Relaxed point defects in CoSi4 (I4/mmm)

Each is one defect in a periodic cell, named by the atoms that it adds and removes. Nearby atoms may have rearranged, and its site needn't be the most stable one. Unless it was free, the lattice is the bulk crystal's, which may come from another functional.

One interstitial B atom (BCo13Si52), relaxed in PBEsol with the lattice free:
66
Lattice="-0.0086 -0.0413 -9.9848 9.3546 1.8511 -4.9769 1.8726 -9.3201 4.9561" pbc="T T T"
Si 9.342 -0.069 -13.595
Si 9.371 -3.627 -11.332
Si 7.562 -1.829 -11.319
Si 5.579 -0.084 -11.313
Si 9.415 0.35 -11.218
Co 7.483 -3.744 -10.01
Co 3.736 -0.044 -9.996
Co 7.484 0.033 -9.976
Si 9.38 -7.66 -8.713
Si 7.477 -5.643 -8.702
Si 5.608 -3.914 -8.698
Si 9.358 -3.9 -8.698
Si 3.614 -1.947 -8.669
Si 7.502 -1.915 -8.665
Si 5.57 -0.28 -8.657
Si 9.405 -0.254 -8.692
Si 1.861 -0.132 -8.66
Si 8.824 -7.418 -6.468
Si 3.732 -5.529 -6.362
Si 7.454 -5.368 -6.356
Si 5.563 -3.695 -6.355
Si 5.66 -7.462 -6.338
Si 1.91 -3.745 -6.342
Si 9.395 -3.719 -6.344
Si 3.789 -1.775 -6.335
Si 7.513 -1.732 -6.316
Si 2.065 0.031 -6.307
Si 5.655 0.013 -6.313
Si 9.399 0.024 -6.339
B 10.383 -7.475 -5.042
Co 1.873 -5.671 -5.037
Co 9.358 -5.663 -5.045
Co 5.597 -5.601 -5.032
Co 1.939 -1.93 -5.004
Co 5.65 -1.887 -4.999
Co 9.375 -1.866 -4.998
Si 1.822 -7.546 -3.688
Si 5.596 -7.515 -3.725
Si 3.728 -5.784 -3.707
Si 7.44 -5.609 -3.705
Si 1.927 -3.826 -3.698
Si 5.557 -3.769 -3.678
Si 9.37 -3.805 -3.696
Si 3.779 -2.004 -3.682
Si 7.515 -2.025 -3.68
Si 2.041 -0.061 -3.706
Si 5.626 -0.044 -3.688
Si 8.846 -7.555 -3.587
Si 5.687 -7.302 -1.38
Si 3.846 -5.548 -1.367
Si 9.396 -7.314 -1.342
Si 1.943 -7.248 -1.34
Si 7.543 -5.54 -1.35
Si 1.88 -3.637 -1.349
Si 5.635 -3.531 -1.335
Si 3.673 -1.847 -1.345
Si 1.883 0.133 -1.349
Co 7.523 -7.454 -0.037
Co 3.833 -7.441 -0.048
Co 3.753 -3.718 -0.029
Co 0.026 -0.006 -0.014
Si 1.927 -7.847 1.176
Si 5.673 -7.561 1.295
Si 3.782 -5.627 1.282
Si 1.879 -3.901 1.299
Si 1.892 -7.453 3.556
